Relaxed point defects in Zn2SiO5 (Imm2)

Each is one defect in a periodic cell, named by the atoms that it adds and removes. Nearby atoms may have rearranged, and its site needn't be the most stable one. Unless it was free, the lattice is the bulk crystal's, which may come from another functional.

One interstitial Si atom (O50Si11Zn20, charge +2), loosely relaxed in r2SCAN:
81
Lattice="-3.843 -5.5627 -7.6175 -3.843 5.5627 -7.6175 7.686 0 -10.1567" pbc="T T T"
O -0.222 -0.02 -23.679
O -0.141 -1.531 -21.456
O -0.224 1.566 -21.451
Zn 1.763 -1.706 -21.106
Zn 1.595 1.783 -20.92
O 2.2 0.024 -20.46
O -2.638 -0.053 -20.317
O -3.853 -0.048 -19.508
Si 2.478 0.061 -18.872
O -0.703 -2.538 -18.586
O 1.622 1.47 -18.378
O -0.558 -0.008 -18.257
O 1.717 -1.217 -18.197
Zn 2.159 3.566 -17.933
Zn 2.204 -4.358 -17.763
Si 0.106 -1.415 -17.762
Si -0.01 1.44 -17.792
O 0.002 -1.572 -16.168
O 0.043 1.625 -16.202
O 2.391 -3.344 -16.124
O 2.538 3.141 -16.101
O -5.043 0.033 -15.467
Si 3.68 -4.054 -15.447
O 2.64 -0.061 -15.425
O -2.675 0.022 -15.441
Si 3.719 4.02 -15.45
Zn 1.675 -1.77 -15.174
Zn -1.733 -1.695 -15.206
Zn -1.688 1.715 -15.185
Zn 1.712 1.655 -15.126
O 3.862 -0.031 -14.635
O -3.862 0.061 -14.598
O 1.262 -2.271 -13.328
O -1.396 -2.154 -13.338
O -1.283 2.222 -13.346
O 1.38 2.225 -13.303
O 0.041 0.012 -13.244
Si -0.045 -1.522 -12.709
Si 0.037 1.544 -12.69
Zn -2.085 3.857 -12.696
Zn 2.074 -3.872 -12.622
Zn -2.102 -3.821 -12.649
Zn 2.219 3.817 -12.598
O -0.059 -1.609 -11.083
O 0.046 1.634 -11.065
O 2.962 -3.054 -10.993
O -2.558 3.25 -10.882
O -2.598 -3.232 -10.827
O 4.986 -0.326 -10.565
O 2.658 -0.054 -10.361
Si -3.885 -4.022 -10.252
Si -3.838 4.013 -10.269
Zn 1.697 -1.753 -10.185
Zn 1.846 1.733 -10.173
Zn -1.775 -1.636 -10.057
Zn -1.687 1.705 -10.07
O -2.834 0.065 -9.813
O 3.849 -0.217 -9.599
O -3.917 -3.94 -8.625
O -3.836 3.877 -8.645
O -3.562 0.138 -8.493
O 1.321 -2.282 -8.343
O 1.401 2.226 -8.333
O -1.35 -2.192 -8.233
O 0.069 -0.007 -8.246
O -1.265 2.246 -8.243
Zn -2.157 -3.83 -7.66
Si 0.034 -1.54 -7.688
Si 0.082 1.526 -7.692
Zn -2.087 3.866 -7.644
O 0.047 -1.609 -6.065
O 0.065 1.577 -6.067
O -2.579 -3.408 -5.742
O -2.473 3.459 -5.693
O -2.704 -0.02 -5.42
Zn -1.713 -1.695 -5.228
O 2.691 0.021 -5.176
Zn -1.703 1.643 -5.245
O -1.396 -2.135 -3.273
O -1.416 2.119 -3.305
O 0.064 -0.002 -3.144

One interstitial Si atom (O50Si11Zn20, charge +4), loosely relaxed in r2SCAN:
81
Lattice="-3.843 -5.5627 -7.6175 -3.843 5.5627 -7.6175 7.686 0 -10.1567" pbc="T T T"
O 0.077 -0.043 -23.416
O -0.064 -1.678 -21.254
O 0.058 1.561 -21.248
Zn 1.731 -1.712 -20.333
Zn 1.708 1.746 -20.174
O -2.624 0.08 -20.133
O -3.806 0.171 -19.328
O -1.351 -2.191 -18.507
O 1.334 -2.112 -18.453
O 1.035 2.407 -18.358
O -0.123 0.085 -18.187
O -1.676 2.189 -18.099
Zn 2.231 -3.695 -17.782
Si -0.029 -1.517 -17.825
Si -0.185 1.599 -17.694
Zn 2.05 4.002 -17.741
Zn -3.35 1.395 -17.21
O -0.017 -1.639 -16.206
O -2.803 -0.074 -16.042
O -0.019 1.754 -16.029
O 2.586 -3.386 -15.88
O 2.457 3.368 -15.888
Zn 2.142 1.562 -15.7
O 2.761 -0.169 -15.555
O -5.08 -0.113 -15.564
Si 3.919 -4.068 -15.266
Zn 1.685 -1.818 -15.26
Zn -1.753 -1.657 -15.304
Si 3.847 3.998 -15.257
O -3.774 -0.041 -14.947
Si -0.77 2.532 -14.791
O 3.905 -0.08 -14.601
O 0.527 2.739 -13.672
O -1.536 1.663 -13.629
O 1.358 -2.263 -13.358
O -1.321 -1.9 -13.389
O 0.493 0.094 -13.144
Zn 2.188 -3.85 -12.785
Si 0.101 -1.449 -12.752
Zn -2.114 -3.521 -12.673
Si -0.172 1.485 -12.697
Zn 2.068 3.873 -12.723
O 0.067 -1.598 -11.121
O -0.125 1.74 -11.133
O -4.987 -3.275 -10.819
O -2.287 -3.356 -10.708
O -2.558 3.337 -10.705
O -5.227 3.41 -10.686
Zn 1.87 -1.445 -10.422
O 2.711 0.211 -10.422
O 5.051 0.169 -10.338
Si -3.696 -3.986 -10.15
O -2.646 -0.071 -10.151
O -5.014 0.041 -10.203
Zn 1.621 1.843 -10.11
Si -3.88 4.046 -10.055
Zn -1.584 -1.674 -10.029
Zn -1.816 1.698 -10.027
O 3.877 0.236 -9.515
O -3.868 -0.079 -9.323
O -3.706 -3.864 -8.535
O -0.463 -2.721 -8.438
O -3.881 3.959 -8.448
O 0.138 -0.169 -8.158
O -1.327 2.037 -8.169
O 1.326 2.186 -8.23
O 2.038 -1.963 -7.798
Si 0.052 1.401 -7.599
Zn -2.03 -3.918 -7.525
Si 0.405 -1.636 -7.514
Zn -2.131 3.704 -7.547
O 0.103 1.463 -5.97
O 0.128 -1.666 -5.931
O -2.421 -3.378 -5.722
O -2.554 3.221 -5.698
O -2.571 -0.057 -5.21
Zn -1.644 -1.784 -4.976
O 2.748 0.269 -5.026
Zn -1.634 1.673 -4.999
Zn 1.484 -1.113 -4.647
O 0.13 0.008 -3.055

One interstitial Si atom (O50Si11Zn20, charge -2), loosely relaxed in r2SCAN:
81
Lattice="-3.843 -5.5627 -7.6175 -3.843 5.5627 -7.6175 7.686 0 -10.1567" pbc="T T T"
O 0.034 -0.015 -23.381
O -0.043 1.69 -21.253
O 0.075 -1.668 -21.217
O -2.65 -0.045 -20.504
Zn 1.809 1.844 -20.33
Zn 1.983 -1.734 -20.249
O -3.841 -0.069 -19.658
O 1.185 2.331 -18.467
O 1.277 -2.328 -18.436
O -1.379 -2.205 -18.403
O -1.443 2.097 -18.378
O 0.049 -0.026 -18.348
Si -0.001 -1.567 -17.821
Si -0.032 1.51 -17.818
Zn 2.144 -3.901 -17.749
Zn 2.18 3.788 -17.719
O 0.001 -1.609 -16.195
O 0.001 1.574 -16.19
O 2.415 -3.464 -15.854
O 2.555 3.325 -15.835
O -5.012 -0.007 -15.402
O -2.643 -0.029 -15.431
O 2.62 -0.026 -15.423
Si 3.831 -4.033 -15.242
Zn 1.721 -1.775 -15.238
Zn -1.692 -1.747 -15.212
Zn -1.703 1.693 -15.208
Zn 1.698 1.707 -15.185
Si 3.908 4.015 -15.213
O -3.827 -0.01 -14.556
O 3.842 -0.02 -14.617
O -1.296 -2.284 -13.369
O 1.353 -2.21 -13.36
O -1.338 2.219 -13.366
O -0.036 -0.02 -13.258
O 1.309 2.177 -13.31
Zn -2.142 -3.891 -12.666
Zn 2.119 -3.86 -12.676
Si 0.008 -1.557 -12.732
Si -0.048 1.511 -12.682
Zn 2.193 3.797 -12.685
Zn -2.18 3.803 -12.628
O -5.094 0.72 -11.663
O 0.055 -1.679 -11.122
O -0.073 1.582 -11.073
O -2.561 -3.296 -10.855
O -2.556 -0.195 -10.898
O -2.583 3.26 -10.816
Si -4.188 -0.002 -10.537
O 5.017 -0.055 -10.293
O 2.646 -0.014 -10.333
Si -3.832 -4.069 -10.212
Zn -1.688 -1.708 -10.17
Zn 1.634 1.707 -10.16
Si -3.837 4.061 -10.176
Zn 1.735 -1.751 -10.135
Zn -2.059 1.544 -10.006
O 3.827 -0.007 -9.458
O -4.043 1.14 -9.35
O -3.835 -3.986 -8.588
O -3.831 4.07 -8.548
O -1.295 -2.271 -8.322
O 1.363 -2.216 -8.255
O -1.301 2.231 -8.288
O 1.363 2.173 -8.26
O -0.023 -0.022 -8.222
Si 0.003 -1.554 -7.669
Si 0.002 1.513 -7.672
Zn -2.148 -3.862 -7.581
Zn -2.135 3.825 -7.592
O -0.025 -1.614 -6.05
O 0 1.553 -6.047
O -2.682 -3.199 -5.836
O -2.477 3.318 -5.732
O -2.702 -0.017 -5.368
O 2.661 -0.051 -5.285
Zn -1.718 1.67 -5.057
Zn -1.721 -1.741 -5.035
O -1.428 1.968 -3.162
O -1.45 -1.913 -3.131
O 0.266 -0.007 -3.144

One interstitial Si atom (O50Si11Zn20, charge +1, atomic moments summing to 0.8 μB), loosely relaxed in r2SCAN:
81
Lattice="-3.843 -5.5627 -7.6175 -3.843 5.5627 -7.6175 7.686 0 -10.1567" pbc="T T T"
O -0.182 -0.014 -23.663
O -0.106 -1.54 -21.443
O -0.162 1.579 -21.442
Zn 1.709 1.717 -20.969
Zn 1.676 -1.727 -20.744
O -2.638 -0.02 -20.375
O 2.224 0.037 -20.343
O -3.854 -0.01 -19.563
Si 2.538 0.114 -18.734
O -0.748 -2.53 -18.619
O 1.545 1.496 -18.3
O 1.648 -1.233 -18.244
O -0.632 -0.007 -18.221
Zn 2.159 3.455 -17.927
Si 0.064 -1.418 -17.78
Si -0.066 1.442 -17.774
Zn 2.275 -4.472 -17.724
O -0.004 -1.599 -16.185
O -0.026 1.607 -16.178
O 2.426 -3.361 -16.13
O 2.493 3.205 -16.044
O -5.057 0.018 -15.459
Si 3.717 -4.048 -15.434
O -2.691 0.006 -15.428
O 2.626 -0.046 -15.411
O 4.983 0.02 -15.439
Si 3.752 4.015 -15.443
Zn 1.699 -1.775 -15.229
Zn -1.728 -1.7 -15.204
Zn -1.729 1.706 -15.155
Zn 1.684 1.663 -15.165
O -3.887 0.002 -14.587
O 3.825 -0.002 -14.567
O 1.294 -2.265 -13.389
O -1.368 -2.172 -13.349
O -1.304 2.207 -13.323
O 1.362 2.244 -13.345
O 0.051 0.009 -13.219
Zn -2.126 -3.823 -12.668
Si -0.008 -1.544 -12.729
Si 0.042 1.552 -12.692
Zn -2.11 3.853 -12.697
Zn 2.114 -3.841 -12.646
Zn 2.19 3.837 -12.635
O 0.003 -1.69 -11.116
O 0.092 1.677 -11.079
O 2.905 -3.057 -10.974
O -2.531 3.304 -10.864
O -2.569 -3.283 -10.828
O 5.005 -0.387 -10.537
O -2.64 0.032 -10.394
O 2.681 -0.052 -10.345
Si -3.848 4.021 -10.28
Si -3.876 -4.026 -10.249
Zn 1.698 -1.738 -10.16
Zn 1.844 1.728 -10.167
Zn -1.766 -1.614 -10.12
Zn -1.716 1.651 -10.114
O 3.871 -0.232 -9.577
O -3.875 3.91 -8.656
O -3.89 -3.97 -8.62
O 1.344 -2.259 -8.311
O -1.322 -2.21 -8.294
O 1.437 2.205 -8.312
O -1.214 2.289 -8.334
O 0.065 0.001 -8.25
O -3.656 0.288 -8.191
Zn -2.131 -3.819 -7.672
Si 0.025 -1.53 -7.703
Si 0.076 1.54 -7.714
Zn -2.12 3.837 -7.696
O 0.015 -1.605 -6.077
O 0.029 1.6 -6.085
O -2.515 3.409 -5.792
O -2.549 -3.402 -5.749
Zn -1.742 -1.662 -5.225
O 2.683 0.018 -5.226
Zn -1.723 1.71 -5.209
O -1.384 -2.156 -3.298
O -1.409 2.164 -3.258
O 0.007 0.003 -3.17

One interstitial Si atom (O50Si11Zn20, charge +3, atomic moments summing to 0.9 μB), loosely relaxed in r2SCAN:
81
Lattice="-3.843 -5.5627 -7.6175 -3.843 5.5627 -7.6175 7.686 0 -10.1567" pbc="T T T"
O 0.062 -0.028 -23.417
O -0.057 -1.689 -21.266
O 0.048 1.577 -21.254
Zn 1.726 -1.713 -20.325
Zn 1.703 1.737 -20.187
O -2.474 0.098 -19.948
O -3.63 0.088 -19.102
O -1.308 -2.215 -18.496
O 1.36 -2.107 -18.436
O 1.056 2.393 -18.366
O -0.086 0.073 -18.104
O -1.648 2.174 -18.095
Zn 2.252 -3.708 -17.791
Si -0.004 -1.536 -17.789
Zn 2.066 3.988 -17.758
Si -0.167 1.607 -17.683
Zn -3.272 0.971 -17.425
O -0.007 -1.69 -16.175
O -0.027 1.81 -16.017
O 2.593 -3.361 -15.892
O 2.459 3.386 -15.895
O -2.71 -0.035 -15.843
O -5.03 -0.087 -15.597
Zn 2.065 1.612 -15.565
O 2.717 -0.117 -15.462
Si 3.918 -4.053 -15.271
Si 3.849 4.01 -15.268
Zn 1.698 -1.811 -15.229
Zn -1.733 -1.699 -15.237
O -3.78 0.024 -14.859
Si -0.803 2.603 -14.803
O 3.89 -0.051 -14.541
O 0.556 2.748 -13.715
O -1.556 1.792 -13.596
O 1.379 -2.222 -13.329
O -1.306 -1.962 -13.344
O 0.406 0.109 -13.209
Zn 2.191 -3.806 -12.726
Zn -2.043 -3.694 -12.734
Si 0.097 -1.437 -12.729
Si -0.169 1.522 -12.721
Zn 2.086 3.916 -12.699
Zn -2.285 4.402 -12.297
O -0.09 1.76 -11.157
O 0.078 -1.506 -11.1
O -2.325 -3.374 -10.78
O -5.03 -3.291 -10.803
O -2.579 3.318 -10.75
O 2.707 0.156 -10.375
O 5.056 0.159 -10.341
Si -3.708 -3.99 -10.175
Zn 1.805 -1.49 -10.231
O -2.636 -0.104 -10.188
O -5.012 0.035 -10.226
Zn -1.809 1.675 -10.083
Zn 1.653 1.82 -10.111
Si -3.889 4.04 -10.09
Zn -1.571 -1.745 -10.042
O 3.89 0.223 -9.496
O -3.848 -0.083 -9.356
O -3.692 -3.855 -8.555
O -3.874 3.951 -8.478
O -0.556 -2.657 -8.433
O 1.302 2.207 -8.255
O 0.112 -0.132 -8.156
O -1.351 2.07 -8.237
O 1.974 -1.951 -7.86
Zn -1.982 -3.861 -7.565
Si 0.016 1.441 -7.621
Zn -2.12 3.738 -7.573
Si 0.329 -1.612 -7.517
O 0.029 1.572 -6.01
O 0.075 -1.67 -5.938
O -2.423 -3.376 -5.738
O -2.551 3.25 -5.724
O 2.556 0.15 -5.485
O -2.609 -0.033 -5.183
Zn -1.664 -1.764 -4.995
Zn -1.64 1.694 -5.004
O -1.402 -2.16 -3.083
O 0.092 0.004 -3.058

One interstitial Si atom (O50Si11Zn20, charge -1, atomic moments summing to 0.5 μB), loosely relaxed in r2SCAN:
81
Lattice="-3.843 -5.5627 -7.6175 -3.843 5.5627 -7.6175 7.686 0 -10.1567" pbc="T T T"
O -0.013 -0.028 -23.412
O 0.01 1.627 -21.275
O -2.663 0.005 -20.528
Zn 1.588 -1.821 -20.352
Zn 1.789 1.714 -20.25
O -3.854 0.022 -19.687
O 1.263 -2.312 -18.475
O 1.132 2.329 -18.479
O -1.393 -2.201 -18.432
O 0.038 -0.027 -18.385
O -1.486 2.085 -18.395
Zn 2.169 -3.876 -17.778
Si -0.023 -1.561 -17.841
Si -0.081 1.5 -17.828
Zn 2.142 3.818 -17.831
O 0.007 -1.61 -16.221
O -0.048 1.538 -16.205
O 2.453 3.331 -15.96
O 2.534 -3.358 -15.92
O 2.635 0.012 -15.461
O -5.039 -0.036 -15.404
O -2.671 -0.038 -15.423
Si 3.859 -4.05 -15.269
Zn 1.729 -1.726 -15.267
Si 3.789 3.983 -15.309
Zn -1.688 -1.741 -15.23
Zn -1.744 1.693 -15.216
Zn 1.659 1.72 -15.238
O -3.859 -0.065 -14.559
O 3.832 0.019 -14.622
O 3.726 3.834 -13.7
O -1.292 -2.262 -13.38
O 1.37 -2.207 -13.404
O 1.259 2.21 -13.383
O -0.017 -0.019 -13.289
O -1.395 2.178 -13.348
Si 0.03 -1.556 -12.762
Zn -2.13 -3.874 -12.706
Zn 2.154 -3.839 -12.705
Si -0.053 1.509 -12.728
Zn -2.149 3.841 -12.679
Zn 2.058 3.823 -12.687
O 0.082 -1.662 -11.152
O -0.02 1.611 -11.116
O -2.5 -3.365 -10.861
O -2.504 3.394 -10.827
O -5.261 -0.152 -10.61
O -2.459 -0.113 -10.571
O 2.662 -0.022 -10.377
O 5.025 -0.003 -10.361
Si -3.841 -4.043 -10.253
Zn -1.614 -1.791 -10.176
Zn 1.688 1.689 -10.166
Si -3.856 4.055 -10.22
Zn 1.747 -1.748 -10.139
Zn -1.801 1.724 -10.111
Si -3.876 0.009 -9.74
O 3.848 0.015 -9.511
O -3.912 1.49 -9.151
O -3.834 -3.952 -8.632
O -3.861 4.183 -8.597
O -1.264 -2.294 -8.308
O 1.386 -2.185 -8.253
O 1.434 2.137 -8.264
O -1.211 2.309 -8.32
O -0.039 -0.007 -8.227
Si 0.017 -1.537 -7.67
Si 0.045 1.53 -7.685
Zn -2.144 -3.877 -7.619
Zn -2.201 3.804 -7.636
O -0.012 -1.592 -6.052
O 0.012 1.579 -6.065
O -2.501 -3.369 -5.756
O -2.571 3.288 -5.777
O -2.686 -0.017 -5.341
O 2.664 -0.02 -5.33
Zn -1.719 -1.725 -5.066
Zn -1.707 1.685 -5.112
O -1.379 -2.144 -3.205
O 0.02 0.009 -3.222
O -1.353 2.168 -3.249

One interstitial O atom (O51Si10Zn20, charge -2), loosely relaxed in r2SCAN:
81
Lattice="-3.843 -5.5627 -7.6175 -3.843 5.5627 -7.6175 7.686 0 -10.1567" pbc="T T T"
O 0.036 -0.013 -24.039
O -0.118 -0.009 -21.791
O -2.592 -0.01 -20.472
Zn 1.567 -1.801 -20.37
Zn 1.569 1.784 -20.369
O -3.799 -0.008 -19.672
O 1.349 -2.272 -18.444
O -1.322 -2.202 -18.428
O -1.323 2.183 -18.426
O 1.349 2.254 -18.444
O 0.056 -0.008 -18.306
Si 0.042 -1.561 -17.804
Si 0.042 1.545 -17.801
Zn 2.183 -3.942 -17.744
Zn 2.188 3.919 -17.737
O 0.052 -1.654 -16.182
O 0.049 1.634 -16.179
O 2.458 -3.509 -15.886
O 2.463 3.472 -15.884
O -4.944 -0.006 -15.581
O -2.582 -0.009 -15.5
O 5.006 -0.007 -15.399
Zn -1.677 -1.753 -15.259
O 2.631 -0.014 -15.342
Zn -1.678 1.735 -15.255
Si 3.824 -4.23 -15.239
Zn 1.814 -1.839 -15.175
Zn 1.81 1.806 -15.171
Si 3.822 4.208 -15.235
O -3.794 -0.002 -14.681
O 3.837 -0.008 -14.521
O 3.825 -3.271 -13.769
O 3.822 3.245 -13.768
O -1.423 -2.213 -13.365
O -1.422 2.195 -13.364
O 1.229 -2.253 -13.336
O -0.089 -0.009 -13.279
O 1.229 2.231 -13.334
Zn 2.255 -3.827 -12.756
Zn 2.254 3.808 -12.756
Zn -2.159 -3.89 -12.716
Si -0.083 -1.543 -12.737
Si -0.084 1.524 -12.734
Zn -2.159 3.87 -12.716
O -0.082 -1.589 -11.111
O -0.08 1.566 -11.108
O -5.091 -3.319 -10.878
O -5.084 3.296 -10.882
O -2.437 -3.385 -10.842
O -2.431 3.365 -10.84
O 4.936 -0.013 -10.492
O 2.566 -0.009 -10.387
O -5.171 -0.01 -10.316
O -2.772 -0.011 -10.324
Si -3.801 -4.036 -10.248
Zn 1.655 -1.761 -10.183
Zn 1.657 1.745 -10.182
Si -3.797 4.014 -10.248
Zn -1.782 -1.719 -10.099
Zn -1.781 1.696 -10.095
O 3.792 -0.012 -9.584
O -3.995 -0.008 -9.472
O -3.834 -3.947 -8.64
O -3.833 3.924 -8.641
O -1.394 -2.261 -8.25
O 1.277 -2.221 -8.297
O 1.274 2.204 -8.297
O -0.09 -0.009 -8.218
O -1.397 2.245 -8.247
Si -0.065 -1.548 -7.661
Si -0.067 1.531 -7.66
Zn -2.208 -3.968 -7.542
Zn -2.21 3.96 -7.538
O -0.047 -1.592 -6.042
O -0.049 1.574 -6.04
O -2.481 -3.496 -5.704
O -2.477 3.488 -5.699
O 2.706 -0.01 -5.345
Zn -1.828 -1.804 -5.066
Zn -1.83 1.794 -5.066
O 0.043 -0.011 -3.167

One interstitial O atom (O51Si10Zn20, charge -4, atomic moments summing to 1.8 μB), loosely relaxed in r2SCAN:
81
Lattice="-3.843 -5.5627 -7.6175 -3.843 5.5627 -7.6175 7.686 0 -10.1567" pbc="T T T"
O 0.119 -0.004 -24.013
O -0.353 -0.004 -21.825
Zn 1.532 -1.831 -20.363
O -2.635 -0.001 -20.418
O 2.228 -0.006 -20.416
Zn 1.536 1.823 -20.364
O -3.847 0.001 -19.631
O 1.308 -2.275 -18.445
O -1.355 -2.176 -18.408
O -1.349 2.174 -18.41
O 1.313 2.262 -18.446
O 0.044 -0.004 -18.314
Zn 2.186 -3.893 -17.769
Si 0.012 -1.552 -17.805
Si 0.015 1.544 -17.806
Zn 2.192 3.877 -17.769
O 0.046 -1.618 -16.183
O 0.048 1.611 -16.184
O 2.487 -3.454 -15.927
O 2.489 3.442 -15.927
O -4.94 -0.001 -15.553
O -2.576 -0.001 -15.514
O 2.656 -0.005 -15.367
Zn -1.69 -1.768 -15.281
Zn -1.689 1.766 -15.284
Si 3.795 -4.221 -15.234
Zn 1.8 -1.816 -15.189
Zn 1.801 1.806 -15.186
Si 3.793 4.213 -15.233
O -3.773 0.002 -14.675
O 3.857 -0.004 -14.543
O 3.798 -3.272 -13.767
O 3.794 3.263 -13.766
O 1.209 -2.261 -13.398
O -1.418 -2.199 -13.406
O -1.419 2.195 -13.408
O 1.208 2.258 -13.397
O -0.08 -0.002 -13.152
Zn -2.149 -3.846 -12.705
Zn 2.215 -3.807 -12.734
Si -0.08 -1.567 -12.706
Si -0.081 1.563 -12.707
Zn -2.148 3.843 -12.707
Zn 2.214 3.805 -12.732
O -0.074 -1.843 -11.127
O -0.075 1.84 -11.128
O -5.115 -3.34 -10.86
O 2.248 0.001 -10.883
O -5.111 3.332 -10.86
O -2.457 -3.377 -10.844
O -2.452 3.377 -10.845
O -2.49 0.001 -10.639
O 5.123 -0.009 -10.464
Si -3.8 -4.024 -10.234
Zn 1.726 -1.641 -10.225
Zn 1.72 1.64 -10.221
Si -3.796 4.02 -10.235
Zn -1.806 -1.633 -10.131
Zn -1.804 1.633 -10.129
O 4.033 -0.02 -9.545
O -4.367 -0.012 -9.357
O -3.812 -3.919 -8.629
O -3.808 3.911 -8.63
O -1.374 -2.278 -8.261
O 1.3 -2.185 -8.32
O 1.299 2.184 -8.317
O -1.375 2.277 -8.258
O -0.097 -0.001 -8.189
Si -0.053 -1.55 -7.682
Si -0.054 1.547 -7.68
Zn -2.194 -3.949 -7.525
Zn -2.196 3.95 -7.519
O -0.035 -1.608 -6.054
O -0.037 1.603 -6.052
O -2.479 -3.492 -5.674
O -2.478 3.487 -5.669
O -2.653 -0.005 -5.261
O 2.67 -0.001 -5.316
Zn -1.793 -1.806 -5.074
Zn -1.797 1.798 -5.074
O 0.02 -0.002 -3.14

One interstitial O atom (O51Si10Zn20, charge -3, atomic moments summing to 0.9 μB), loosely relaxed in r2SCAN:
81
Lattice="-3.843 -5.5627 -7.6175 -3.843 5.5627 -7.6175 7.686 0 -10.1567" pbc="T T T"
O 0.093 -0.004 -24.027
O -0.225 -0.003 -21.773
Zn 1.555 -1.798 -20.362
O -2.613 -0.002 -20.432
Zn 1.558 1.792 -20.364
O -3.826 -0.001 -19.647
O -1.343 -2.199 -18.405
O 1.341 -2.241 -18.443
O -1.34 2.194 -18.407
O 1.344 2.231 -18.444
O 0.038 -0.004 -18.323
Si 0.019 -1.554 -17.805
Si 0.021 1.546 -17.805
Zn 2.191 -3.886 -17.745
Zn 2.191 3.876 -17.746
O 0.051 -1.627 -16.183
O 0.051 1.62 -16.183
O 2.505 -3.459 -15.896
O 2.505 3.452 -15.897
O -4.945 -0.002 -15.574
O -2.584 -0.002 -15.525
O 2.643 -0.003 -15.352
O 5.018 -0.002 -15.424
Zn -1.699 -1.77 -15.305
Zn -1.699 1.768 -15.306
Si 3.82 -4.232 -15.215
Zn 1.799 -1.817 -15.171
Zn 1.798 1.811 -15.168
Si 3.819 4.225 -15.213
O -3.778 0 -14.69
O 3.849 -0.002 -14.537
O 3.815 -3.275 -13.746
O 3.812 3.268 -13.745
O 1.188 -2.263 -13.367
O -1.445 -2.202 -13.415
O -1.445 2.198 -13.415
O 1.188 2.259 -13.365
O -0.115 -0.003 -13.255
Zn -2.159 -3.868 -12.736
Zn 2.224 -3.8 -12.726
Si -0.111 -1.545 -12.735
Si -0.111 1.539 -12.734
Zn 2.223 3.796 -12.724
Zn -2.16 3.864 -12.735
O -0.15 -1.69 -11.13
O -0.151 1.683 -11.13
O -2.475 -3.369 -10.871
O -5.121 -3.328 -10.865
O 2.246 -0.001 -10.938
O -5.119 3.323 -10.867
O -2.473 3.364 -10.87
O 5.128 -0.005 -10.443
O -5.183 -0.004 -10.317
O -2.792 -0.003 -10.298
Si -3.814 -4.024 -10.242
Zn 1.734 -1.62 -10.233
Zn 1.73 1.615 -10.231
Si -3.813 4.018 -10.243
Zn -1.788 -1.722 -10.105
Zn -1.788 1.715 -10.103
O 4.019 -0.011 -9.554
O -4.02 -0.001 -9.455
O -3.813 -3.902 -8.639
O -3.812 3.895 -8.639
O 1.265 -2.191 -8.345
O 1.264 2.187 -8.343
O -1.411 -2.265 -8.248
O -0.135 -0.002 -8.228
O -1.412 2.26 -8.245
Si -0.072 -1.544 -7.687
Si -0.072 1.538 -7.686
Zn -2.207 -3.97 -7.515
Zn -2.208 3.967 -7.512
O -0.049 -1.588 -6.063
O -0.049 1.582 -6.061
O -2.466 -3.505 -5.666
O -2.467 3.5 -5.664
O 2.688 -0.002 -5.332
Zn -1.816 -1.8 -5.076
Zn -1.816 1.795 -5.074
O 0.024 -0.003 -3.138

Zn in place of one Si atom (O50Si9Zn21, charge -2), loosely relaxed in r2SCAN:
80
Lattice="-3.843 -5.5627 -7.6175 -3.843 5.5627 -7.6175 7.686 0 -10.1567" pbc="T T T"
O 0.044 -0.31 -23.903
O 0.015 -1.63 -21.399
O -0.003 1.285 -20.959
Zn 1.682 -1.664 -20.373
O -2.685 0.028 -20.438
Zn 1.666 1.762 -20.267
O -3.873 -0.042 -19.62
O -1.329 -2.159 -18.481
O 1.321 -2.197 -18.511
O -1.374 2.237 -18.356
O 1.316 2.3 -18.375
O 0.026 0.044 -18.33
Si 0.02 -1.499 -17.844
Si -0.002 1.575 -17.79
Zn 2.164 -3.835 -17.746
Zn 2.187 3.929 -17.706
O -0.001 -1.561 -16.225
O -0.025 1.595 -16.161
O 2.247 -3.452 -15.924
O 2.482 3.179 -15.905
O -4.974 -0.016 -15.569
O -2.619 0.022 -15.454
O 2.653 -0.065 -15.362
O 5.016 -0.072 -15.401
Si 3.855 3.907 -15.417
Zn -1.675 -1.692 -15.252
Zn 3.865 -4.211 -15.238
Zn 1.743 -1.821 -15.245
Zn 1.679 1.621 -15.183
Zn -1.739 1.769 -15.243
O -3.843 -0.018 -14.652
O 3.846 -0.032 -14.524
O -1.312 -2.194 -13.38
O -1.347 2.255 -13.374
O 1.357 -2.161 -13.314
O -0.024 0.044 -13.284
O 1.325 2.251 -13.338
Zn 2.194 3.912 -12.761
Zn -2.115 -3.829 -12.713
Zn 2.172 -3.807 -12.666
Si 0.009 -1.493 -12.743
Si -0.018 1.578 -12.738
Zn -2.175 3.879 -12.718
O -0.017 -1.55 -11.122
O -0.024 1.643 -11.119
O -2.497 -3.322 -10.86
O -2.553 3.344 -10.881
O -5.156 -3.318 -10.843
O 4.989 0.01 -10.479
O 2.621 0.047 -10.413
O -4.99 0.034 -10.276
O -2.63 0.023 -10.343
Si -3.827 -4.003 -10.22
Zn 1.699 -1.669 -10.151
Zn 1.713 1.784 -10.185
Si -3.871 4.043 -10.236
Zn -1.714 -1.704 -10.142
Zn -1.734 1.766 -10.127
O 3.84 0.03 -9.59
O -3.807 -0.025 -9.453
O -3.821 -3.929 -8.614
O -3.841 3.927 -8.632
O -1.315 -2.207 -8.309
O 1.341 -2.134 -8.269
O -0.04 0.057 -8.276
O 1.35 2.245 -8.307
O -1.314 2.31 -8.3
Si -0.021 -1.467 -7.683
Si -0.003 1.583 -7.698
Zn -2.146 -3.879 -7.563
Zn -2.204 3.938 -7.549
O -0.007 -1.451 -6.068
O 0.03 1.605 -6.077
O -2.499 3.124 -5.783
O -2.179 -3.479 -5.749
O 2.648 0.01 -5.285
Zn -1.746 -1.815 -5.103
Zn -1.662 1.593 -5.045
O -1.384 -2.167 -3.192
O 0.019 0.024 -3.151
